Relaxed surfaces of In13Cd2Pt8LiCs (P-4m2)

Miller indices refer to the conventional cell with roughly a = 4.5 Å, c = 53.2 Å. A slab's termination, or an adsorbate's site, needn't be the most stable one. Unless it was free, the lattice is the bulk crystal's, which may come from another functional.

A (001) slab (4 Cd, 2 Cs, 26 In, 2 Li and 16 Pt atoms), relaxed in r2SCAN+rVV10:
50
Lattice="4.5265 0 0 0 4.5265 0 0 0 67.2592" pbc="T T F"
Cs 2.263 0 8.098
Pt 0 2.263 9.801
In 0 0 11.258
Cd 2.263 2.263 11.303
Pt 2.263 0 12.872
In 0 0 14.434
In 2.263 2.263 14.434
Pt 0 2.263 16.03
In 0 0 17.615
In 2.263 2.263 17.616
Pt 2.263 0 19.2
In 0 0 20.784
In 2.263 2.263 20.785
Pt 0 2.263 22.398
In 0 0 23.933
In 2.263 2.263 23.949
Pt 2.263 0 25.58
Li 0 2.263 25.669
In 0 0 27.326
Cd 2.263 2.263 27.3
Pt 0 2.263 28.883
In 2.263 2.263 30.436
In 0 0 30.466
Pt 2.263 0 32.047
In 0 0 33.63
In 2.263 2.263 33.63
Pt 0 2.263 35.213
In 0 0 36.794
In 2.263 2.263 36.823
Pt 2.263 0 38.377
In 0 0 39.933
Cd 2.263 2.263 39.959
Li 2.263 0 41.591
Pt 0 2.263 41.679
In 0 0 43.326
In 2.263 2.263 43.31
Pt 2.263 0 44.861
In 0 0 46.475
In 2.263 2.263 46.474
Pt 0 2.263 48.059
In 0 0 49.644
In 2.263 2.263 49.643
Pt 2.263 0 51.229
In 0 0 52.826
In 2.263 2.263 52.825
Pt 0 2.263 54.387
In 0 0 56.001
Cd 2.263 2.263 55.956
Pt 2.263 0 57.458
Cs 0 2.263 59.161

A (001) slab with Cs2 beyond the crystal's formula (8 Cd, 6 Cs, 52 In, 4 Li and 32 Pt atoms), relaxed in r2SCAN+rVV10:
102
Lattice="6.4015 0 0 0 6.4015 0 0 0 72.1032" pbc="T T F"
Cs 4.801 4.801 6.073
Cs 4.801 1.6 10.488
Cs 1.6 4.801 10.488
Pt 4.801 4.801 12.224
Pt 1.6 1.6 12.253
In 3.204 3.204 13.69
Cd 6.397 3.205 13.729
Cd 3.205 6.397 13.729
In 6.398 6.398 13.69
Pt 4.801 1.6 15.306
Pt 1.6 4.801 15.306
In 0 0 16.864
In 3.201 0 16.863
In 0 3.201 16.863
In 3.201 3.201 16.864
Pt 1.6 1.6 18.454
Pt 4.801 4.801 18.453
In 0 0 20.036
In 3.201 0 20.04
In 0 3.201 20.04
In 3.201 3.201 20.036
Pt 4.801 1.6 21.625
Pt 1.6 4.801 21.625
In 0 0 23.209
In 3.201 0 23.213
In 0 3.201 23.213
In 3.201 3.201 23.209
Pt 1.6 1.6 24.825
Pt 4.801 4.801 24.826
In 0 0 26.358
In 3.201 0 26.369
In 0 3.201 26.369
In 3.201 3.201 26.358
Pt 4.801 1.6 28.004
Pt 1.6 4.801 28.004
Li 1.6 1.6 28.095
Li 4.801 4.801 28.094
Cd 3.201 0 29.728
Cd 0 3.201 29.728
In 0 0 29.752
In 3.201 3.201 29.752
Pt 1.6 1.6 31.309
Pt 4.801 4.801 31.309
In 0 0 32.888
In 3.201 0 32.866
In 0 3.201 32.866
In 3.201 3.201 32.888
Pt 4.801 1.6 34.47
Pt 1.6 4.801 34.47
In 0 0 36.052
In 3.201 0 36.052
In 0 3.201 36.052
In 3.201 3.201 36.052
Pt 1.6 1.6 37.634
Pt 4.801 4.801 37.633
In 0 0 39.215
In 3.201 0 39.238
In 0 3.201 39.238
In 3.201 3.201 39.215
Pt 4.801 1.6 40.794
Pt 1.6 4.801 40.795
In 0 0 42.352
Cd 3.201 0 42.375
Cd 0 3.201 42.375
In 3.201 3.201 42.352
Li 4.801 1.6 44.009
Li 1.6 4.801 44.008
Pt 1.6 1.6 44.099
Pt 4.801 4.801 44.099
In 0 0 45.745
In 3.201 0 45.735
In 0 3.201 45.735
In 3.201 3.201 45.745
Pt 4.801 1.6 47.278
Pt 1.6 4.801 47.279
In 0 0 48.894
In 3.201 0 48.89
In 0 3.201 48.89
In 3.201 3.201 48.894
Pt 1.6 1.6 50.478
Pt 4.801 4.801 50.478
In 0 0 52.067
In 3.201 0 52.063
In 0 3.201 52.063
In 3.201 3.201 52.067
Pt 1.6 4.801 53.649
Pt 4.801 1.6 53.65
In 0 0 55.239
In 3.201 0 55.241
In 0 3.201 55.241
In 3.201 3.201 55.239
Pt 1.6 1.6 56.797
Pt 4.801 4.801 56.797
Cd 3.205 0.004 58.374
In 6.398 0.004 58.413
In 3.204 3.197 58.413
Cd 6.397 3.196 58.374
Pt 4.801 1.6 59.879
Pt 1.6 4.801 59.85
Cs 1.6 1.6 61.615
Cs 4.801 4.801 61.615
Cs 4.801 1.6 66.03

A (001) slab with Cd2Cs2 beyond the crystal's formula (10 Cd, 6 Cs, 52 In, 4 Li and 32 Pt atoms), relaxed in r2SCAN+rVV10:
104
Lattice="6.4015 0 0 0 6.4015 0 0 0 72.1032" pbc="T T F"
Cs 1.6 1.6 7.918
Cd 4.801 4.801 9.265
Cs 4.801 1.6 10.715
Cs 1.6 4.801 10.715
Pt 4.801 4.801 12.076
Pt 1.6 1.6 12.233
In 3.217 3.217 13.698
Cd 6.379 3.223 13.727
Cd 3.223 6.379 13.727
In 6.385 6.385 13.698
Pt 4.801 1.6 15.296
Pt 1.6 4.801 15.296
In 0 0 16.867
In 3.201 0 16.859
In 0 3.201 16.859
In 3.201 3.201 16.867
Pt 1.6 1.6 18.449
Pt 4.801 4.801 18.451
In 0.001 0.001 20.036
In 3.2 0.001 20.036
In 0.001 3.2 20.036
In 3.2 3.2 20.036
Pt 4.801 1.6 21.624
Pt 1.6 4.801 21.623
In 0.001 0.001 23.206
In 3.2 0.001 23.21
In 0.001 3.2 23.21
In 3.2 3.2 23.206
Pt 1.6 1.6 24.828
Pt 4.801 4.801 24.821
In -0.001 3.201 26.367
In 3.202 3.201 26.356
In 3.201 6.401 26.367
In 6.401 6.401 26.356
Pt 4.801 1.6 28.002
Pt 1.6 4.801 28.003
Li 1.6 1.6 28.093
Li 4.801 4.801 28.093
Cd 3.201 0 29.728
Cd -0.001 3.201 29.728
In 6.401 0 29.751
In 3.202 3.201 29.751
Pt 1.6 1.6 31.306
Pt 4.801 4.801 31.309
In 0 0 32.887
In 3.201 0.001 32.864
In 0 3.2 32.864
In 3.201 3.2 32.887
Pt 4.801 1.6 34.47
Pt 1.6 4.801 34.468
In 0.001 0 36.052
In 3.2 0 36.052
In 0.001 3.201 36.052
In 3.2 3.201 36.052
Pt 1.6 1.6 37.635
Pt 4.801 4.801 37.633
In 0 0 39.216
In 3.201 -0.001 39.239
In 0 3.201 39.239
In 3.201 3.201 39.216
Pt 4.801 1.6 40.794
Pt 1.6 4.801 40.797
Cd 3.201 0 42.376
In 6.401 0 42.353
Cd -0.001 3.201 42.376
In 3.202 3.2 42.353
Li 4.801 1.6 44.01
Li 1.6 4.801 44.011
Pt 1.6 1.6 44.1
Pt 4.801 4.801 44.101
In 3.201 0.001 45.736
In 6.401 0.001 45.747
In -0.001 3.2 45.736
In 3.202 3.2 45.747
Pt 4.801 1.6 47.282
Pt 1.6 4.801 47.276
In 0.001 3.202 48.893
In 3.2 3.201 48.897
In 0.001 6.401 48.897
In 3.2 6.401 48.893
Pt 1.6 1.6 50.48
Pt 4.801 4.801 50.48
In 0.001 3.201 52.068
In 3.2 3.202 52.068
In 0.001 6.401 52.068
In 3.2 6.401 52.068
Pt 4.801 1.6 53.652
Pt 1.6 4.801 53.654
In 0 0 55.236
In 3.201 0 55.244
In 0 3.2 55.244
In 3.201 3.201 55.236
Pt 1.6 1.6 56.807
Pt 4.801 4.801 56.807
Cd 3.223 0.023 58.376
In 6.385 0.016 58.405
In 3.217 3.185 58.405
Cd 6.379 3.178 58.376
Pt 1.6 4.801 59.871
Pt 4.801 1.6 60.027
Cs 1.6 1.6 61.388
Cs 4.801 4.801 61.388
Cd 4.801 1.6 62.838
Cs 1.6 4.801 64.185

A (001) slab with Cs2In26Li2Pt12 beyond the crystal's formula (12 Cd, 8 Cs, 104 In, 8 Li and 60 Pt atoms), relaxed in r2SCAN+rVV10:
192
Lattice="6.4015 0 0 0 6.4015 0 0 0 120.5603" pbc="T T F"
Cs 2.929 0.337 9.749
Cs 0.301 2.965 9.748
In 3.706 3.74 11.606
In 5.93 5.965 11.594
Pt 4.805 1.641 12.909
Pt 1.606 4.84 12.909
In 3.221 0.022 14.35
In 6.389 3.255 14.35
In 0.015 0.05 14.522
In 3.187 3.222 14.523
Pt 1.601 1.636 16.013
Pt 4.802 4.837 16.054
In 0.006 0.04 17.628
In 3.198 0.037 17.609
In 0.003 3.232 17.609
In 3.196 3.23 17.628
Pt 4.801 1.634 19.2
Pt 1.6 4.835 19.2
In 0.003 0.037 20.79
In 3.198 0.037 20.799
In 0.003 3.232 20.799
In 3.197 3.231 20.79
Pt 1.6 1.634 22.419
Pt 4.801 4.835 22.4
In 6.399 0.031 23.942
In 3.203 3.237 23.942
In 3.202 0.032 23.953
In 6.4 3.236 23.953
Pt 4.802 1.634 25.587
Pt 1.601 4.835 25.587
Li 1.601 1.634 25.667
Li 4.801 4.835 25.679
In 0.001 0.034 27.331
Cd 3.2 0.035 27.307
Cd 0.001 3.233 27.307
In 3.201 3.234 27.331
Pt 1.601 1.634 28.888
Pt 4.801 4.835 28.886
In 3.201 0.033 30.444
In 0 3.234 30.444
In 0 0.033 30.468
In 3.202 3.235 30.468
Pt 4.801 1.634 32.047
Pt 1.6 4.834 32.047
In 0 0.033 33.632
In 3.201 0.033 33.633
In 0 3.234 33.633
In 3.201 3.234 33.632
Pt 1.6 1.633 35.213
Pt 4.801 4.834 35.213
In 0 0.033 36.795
In 3.201 0.033 36.817
In 0 3.234 36.817
In 3.201 3.233 36.795
Pt 4.801 1.633 38.375
Pt 1.601 4.834 38.375
In 0.001 0.033 39.931
In 3.201 3.233 39.931
Cd 3.201 0.032 39.954
Cd 0 3.233 39.954
Li 4.801 1.633 41.589
Li 1.601 4.834 41.589
Pt 1.601 1.633 41.679
Pt 4.802 4.834 41.678
In 0 0.033 43.324
In 3.201 0.032 43.314
In 0 3.233 43.314
In 3.201 3.233 43.324
Pt 4.801 1.633 44.856
Pt 1.601 4.834 44.856
In 0 0.032 46.471
In 3.201 0.032 46.468
In 0 3.233 46.468
In 3.201 3.233 46.471
Pt 1.6 1.633 48.055
Pt 4.801 4.833 48.056
In 0 0.032 49.645
In 3.201 0.032 49.641
In 0 3.233 49.641
In 3.201 3.233 49.645
Pt 4.801 1.633 51.227
Pt 1.6 4.833 51.227
In 0 0.032 52.816
In 3.201 0.032 52.817
In 0 3.233 52.817
In 3.201 3.233 52.816
Pt 1.6 1.632 54.381
Pt 4.801 4.833 54.381
Cd 3.201 0.032 55.945
Cd 0 3.233 55.945
In 0 0.032 55.987
In 3.201 3.233 55.987
Pt 4.801 1.632 57.463
Pt 1.6 4.833 57.463
Cs 1.6 1.632 59.073
Cs 4.801 4.833 59.073
Cs 4.801 1.632 61.487
Cs 1.6 4.833 61.487
Pt 1.6 1.632 63.098
Pt 4.801 4.833 63.098
In 0 0.032 64.574
Cd 3.201 0.032 64.615
Cd 0 3.232 64.615
In 3.201 3.232 64.574
Pt 4.801 1.632 66.179
Pt 1.6 4.833 66.18
In 0 0.032 67.744
In 3.201 0.032 67.744
In 0 3.232 67.744
In 3.201 3.232 67.744
Pt 1.6 1.632 69.333
Pt 4.801 4.833 69.333
In 0 0.032 70.915
In 3.201 0.032 70.919
In 0 3.232 70.919
In 3.201 3.232 70.915
Pt 4.801 1.632 72.505
Pt 1.6 4.833 72.505
In 0 0.031 74.089
In 3.201 0.031 74.092
In 0 3.232 74.092
In 3.201 3.232 74.089
Pt 1.6 1.632 75.704
Pt 4.801 4.833 75.704
In 0 0.032 77.236
In 3.201 0.031 77.246
In 0 3.232 77.246
In 3.201 3.232 77.236
Pt 4.801 1.632 78.882
Pt 1.6 4.833 78.882
Li 1.6 1.632 78.971
Li 4.801 4.833 78.971
In 0 0.032 80.629
Cd 3.2 0.031 80.607
Cd 0 3.232 80.607
In 3.201 3.232 80.629
Pt 1.6 1.632 82.186
Pt 4.801 4.833 82.186
In 3.201 0.031 83.744
In 0 3.232 83.744
In 0 0.031 83.766
In 3.201 3.232 83.766
Pt 4.801 1.632 85.347
Pt 1.601 4.832 85.347
In 0 0.032 86.929
In 3.201 0.031 86.927
In 0 3.232 86.927
In 3.201 3.232 86.929
Pt 1.601 1.632 88.513
Pt 4.801 4.832 88.513
In 0.001 0.031 90.093
In 3.201 0.031 90.117
In 0 3.232 90.117
In 3.2 3.233 90.093
Pt 4.801 1.632 91.672
Pt 1.601 4.833 91.674
In 0 0.032 93.229
In 3.201 3.232 93.229
Cd 3.202 0.032 93.254
Cd 6.401 3.231 93.254
Li 4.802 1.632 94.894
Li 1.601 4.833 94.882
Pt 1.6 1.632 94.973
Pt 4.801 4.832 94.973
In 0.003 0.029 96.619
In 3.2 0.03 96.607
In 0.002 3.234 96.607
In 3.199 3.234 96.618
Pt 4.802 1.632 98.141
Pt 1.601 4.832 98.16
In 3.204 0.034 99.761
In 6.399 0.035 99.77
In 3.205 3.229 99.771
In 6.4 3.229 99.761
Pt 1.601 1.632 101.36
Pt 4.802 4.833 101.36
In 6.396 0.038 102.933
In 3.206 3.228 102.933
In 3.205 0.035 102.951
In 6.399 3.229 102.951
Pt 4.801 1.633 104.547
Pt 1.6 4.834 104.506
In 6.387 0.047 106.039
In 3.215 3.219 106.037
In 3.18 0.021 106.211
In 0.012 3.254 106.211
Pt 1.596 1.639 107.651
Pt 4.795 4.838 107.651
In 2.69 3.744 108.951
In 0.465 5.969 108.968
Cs 3.467 0.339 110.812
Cs 6.095 2.968 110.813

A (001) slab with Cd6CsIn7LiPt6 beyond the crystal's formula (12 Cd, 4 Cs, 46 In, 4 Li and 30 Pt atoms), relaxed in r2SCAN+rVV10:
96
Lattice="4.5265 0 0 0 4.5265 0 0 0 116.6565" pbc="T T F"
Cd 0 0 8.263
Cd 2.263 2.263 8.283
Pt 2.263 0 9.774
In 0 0 11.366
Cd 2.263 2.263 11.382
Li 2.263 0 13.009
Pt 0 2.263 13.099
In 0 0 14.743
In 2.263 2.263 14.729
Pt 2.263 0 16.288
In 0 0 17.888
In 2.263 2.263 17.893
Pt 0 2.263 19.477
In 0 0 21.065
In 2.263 2.263 21.066
Pt 2.263 0 22.652
In 0 0 24.246
In 2.263 2.263 24.246
Pt 0 2.263 25.81
In 0 0 27.416
Cd 2.263 2.263 27.371
Pt 2.263 0 28.885
Cs 0 2.263 30.498
Cs 2.263 0 32.902
Pt 0 2.263 34.516
In 0 0 35.987
Cd 2.263 2.263 36.031
Pt 2.263 0 37.593
In 0 0 39.154
In 2.263 2.263 39.154
Pt 0 2.263 40.746
In 0 0 42.33
In 2.263 2.263 42.33
Pt 2.263 0 43.912
In 0 0 45.493
In 2.263 2.263 45.493
Pt 0 2.263 47.105
In 0 0 48.64
In 2.263 2.263 48.656
Pt 2.263 0 50.286
Li 0 2.263 50.374
In 0 0 52.031
Cd 2.263 2.263 52.007
Pt 0 2.263 53.586
In 2.263 2.263 55.138
In 0 0 55.168
Pt 2.263 0 56.748
In 0 0 58.328
In 2.263 2.263 58.328
Pt 0 2.263 59.909
In 0 0 61.489
In 2.263 2.263 61.518
Pt 2.263 0 63.071
In 0 0 64.626
Cd 2.263 2.263 64.65
Li 2.263 0 66.282
Pt 0 2.263 66.37
In 0 0 68.016
In 2.263 2.263 68
Pt 2.263 0 69.551
In 0 0 71.164
In 2.263 2.263 71.163
Pt 0 2.263 72.744
In 0 0 74.327
In 2.263 2.263 74.327
Pt 2.263 0 75.911
In 0 0 77.503
In 2.263 2.263 77.502
Pt 0 2.263 79.063
Cd 2.263 2.263 80.626
In 0 0 80.669
Pt 2.263 0 82.14
Cs 0 2.263 83.754
Cs 2.263 0 86.158
Pt 0 2.263 87.771
In 0 0 89.24
Cd 2.263 2.263 89.286
Pt 2.263 0 90.846
In 0 0 92.411
In 2.263 2.263 92.41
Pt 0 2.263 94.004
In 0 0 95.591
In 2.263 2.263 95.591
Pt 2.263 0 97.18
In 0 0 98.769
In 2.263 2.263 98.764
Pt 0 2.263 100.369
In 0 0 101.914
In 2.263 2.263 101.928
Pt 2.263 0 103.558
Li 0 2.263 103.648
In 0 0 105.291
Cd 2.263 2.263 105.275
Pt 0 2.263 106.882
Cd 0 0 108.393
Cd 2.263 2.263 108.373

A (001) slab with Cd2In26Li2Pt12 beyond the crystal's formula (14 Cd, 6 Cs, 104 In, 8 Li and 60 Pt atoms), relaxed in r2SCAN+rVV10:
192
Lattice="6.4015 0 0 0 6.4015 0 0 0 120.5603" pbc="T T F"
Cs 0.178 2.52 9.635
Cd 2.765 0.356 11.314
In 3.466 3.508 11.43
In 5.736 5.673 11.606
Pt 1.574 4.833 12.849
Pt 4.722 1.525 12.877
In 6.354 3.197 14.304
In 6.387 0.024 14.5
In 3.162 3.203 14.47
In 3.167 6.361 14.473
Pt 1.578 1.615 16.001
Pt 4.789 4.793 16.044
In 3.186 0.008 17.62
In 6.393 0 17.614
In 3.184 3.195 17.61
In 6.393 3.205 17.589
Pt 4.798 1.605 19.191
Pt 1.594 4.799 19.198
In 3.193 0.005 20.792
In 6.401 0.005 20.784
In 3.193 3.197 20.785
In 6.4 3.198 20.786
Pt 1.596 1.6 22.412
Pt 4.796 4.804 22.391
In 3.198 0 23.947
In 6.393 0 23.935
In 3.198 3.205 23.933
In 6.393 3.204 23.942
Pt 4.796 1.603 25.58
Pt 1.593 4.802 25.577
Li 1.594 1.603 25.658
Li 4.796 4.8 25.672
Cd 3.194 0.002 27.299
In 6.395 0.001 27.323
In 3.193 3.202 27.323
Cd 6.396 3.202 27.301
Pt 1.593 1.601 28.88
Pt 4.794 4.802 28.88
In 3.193 0 30.437
In 6.394 3.201 30.437
In 3.194 3.202 30.461
In 6.394 6.401 30.461
Pt 4.794 1.6 32.041
Pt 1.593 4.8 32.042
In 3.193 0 33.626
In 3.193 3.199 33.625
In 6.394 3.2 33.627
In 6.394 6.4 33.625
Pt 1.592 1.599 35.207
Pt 4.793 4.8 35.207
In 6.392 0 36.789
In 3.191 3.201 36.789
In 6.392 3.2 36.812
In 3.191 6.4 36.811
Pt 4.79 1.6 38.369
Pt 1.59 4.801 38.369
Cd 3.19 0 39.948
In 6.391 0 39.926
In 3.189 3.2 39.926
Cd 6.391 3.201 39.949
Li 4.79 1.6 41.583
Li 1.59 4.801 41.583
Pt 1.589 1.599 41.674
Pt 4.789 4.8 41.674
In 3.189 3.2 43.319
In 6.39 3.2 43.309
In 3.189 6.401 43.309
In 6.39 6.401 43.319
Pt 4.79 1.6 44.851
Pt 1.589 4.8 44.851
In 3.189 3.199 46.467
In 6.389 3.2 46.463
In 3.189 6.401 46.463
In 6.39 6.4 46.467
Pt 1.588 1.599 48.05
Pt 4.789 4.8 48.051
In 6.388 0 49.641
In 3.187 3.2 49.641
In 6.388 3.199 49.637
In 3.188 6.4 49.637
Pt 4.787 1.6 51.223
Pt 1.587 4.801 51.223
In 3.187 0 52.813
In 3.187 3.2 52.812
In 6.388 3.2 52.813
In 6.388 6.401 52.812
Pt 1.586 1.6 54.377
Pt 4.787 4.801 54.377
Cd 3.187 0 55.942
Cd 6.387 3.201 55.942
In 6.387 0 55.983
In 3.186 3.201 55.983
Pt 4.787 1.6 57.459
Pt 1.586 4.801 57.46
Cs 1.586 1.6 59.071
Cs 4.787 4.801 59.071
Cs 4.787 1.601 61.489
Cs 1.586 4.801 61.489
Pt 1.586 1.6 63.101
Pt 4.787 4.801 63.101
Cd 3.187 0 64.618
In 6.387 0 64.577
In 3.186 3.201 64.577
Cd 6.387 3.201 64.618
Pt 4.787 1.601 66.183
Pt 1.586 4.802 66.183
In 3.187 0 67.747
In 6.388 0.001 67.748
In 3.187 3.202 67.748
In 6.388 3.201 67.747
Pt 1.587 1.601 69.338
Pt 4.787 4.802 69.338
In 3.188 0.001 70.923
In 6.388 0 70.92
In 3.187 3.201 70.919
In 6.388 3.202 70.923
Pt 4.789 1.601 72.51
Pt 1.588 4.802 72.51
In 3.189 0.001 74.097
In 6.39 0.001 74.094
In 3.189 3.202 74.094
In 6.389 3.201 74.097
Pt 1.589 1.601 75.709
Pt 4.79 4.802 75.709
In 6.39 0.001 77.241
In 3.189 3.202 77.241
In 3.189 0.001 77.251
In 6.39 3.201 77.251
Pt 4.789 1.601 78.886
Pt 1.589 4.802 78.886
Li 1.59 1.601 78.977
Li 4.79 4.802 78.977
Cd 3.19 0 80.612
In 6.391 0 80.635
In 3.189 3.202 80.634
Cd 6.391 3.201 80.611
Pt 1.59 1.601 82.191
Pt 4.79 4.801 82.191
In 3.191 0.001 83.749
In 6.392 3.202 83.749
In 6.392 0 83.771
In 3.191 3.201 83.772
Pt 4.793 1.601 85.353
Pt 1.592 4.802 85.353
In 3.193 0 86.935
In 6.394 0.001 86.935
In 3.193 3.202 86.935
In 6.394 3.201 86.933
Pt 1.593 1.601 88.518
Pt 4.794 4.802 88.52
In 3.193 0 90.124
In 6.394 0.001 90.099
In 3.194 3.2 90.099
In 6.394 3.2 90.123
Pt 4.794 1.6 91.681
Pt 1.593 4.8 91.68
In 3.193 3.2 93.238
In 6.395 6.401 93.238
Cd 6.396 3.2 93.26
Cd 3.194 6.4 93.261
Li 4.796 1.601 94.888
Li 1.594 4.798 94.902
Pt 1.593 1.599 94.983
Pt 4.796 4.798 94.981
In 3.198 0 96.613
In 6.393 0 96.625
In 3.198 3.196 96.627
In 6.393 3.197 96.619
Pt 1.596 4.801 98.148
Pt 4.796 1.597 98.17
In 3.193 3.205 99.775
In 6.4 3.204 99.774
In 3.193 6.396 99.769
In 6.401 6.396 99.776
Pt 1.594 1.603 101.363
Pt 4.798 4.797 101.369
In 6.393 0 102.947
In 3.186 6.393 102.94
In 3.184 3.207 102.951
In 6.393 3.197 102.971
Pt 4.789 1.608 104.516
Pt 1.578 4.787 104.559
In 3.167 0.041 106.088
In 3.162 3.198 106.091
In 6.387 6.378 106.06
In 6.354 3.205 106.257
Pt 1.574 1.569 107.711
Pt 4.722 4.877 107.684
In 5.736 0.729 108.954
In 3.466 2.894 109.131
Cd 2.765 6.046 109.246
Cs 0.178 3.882 110.925
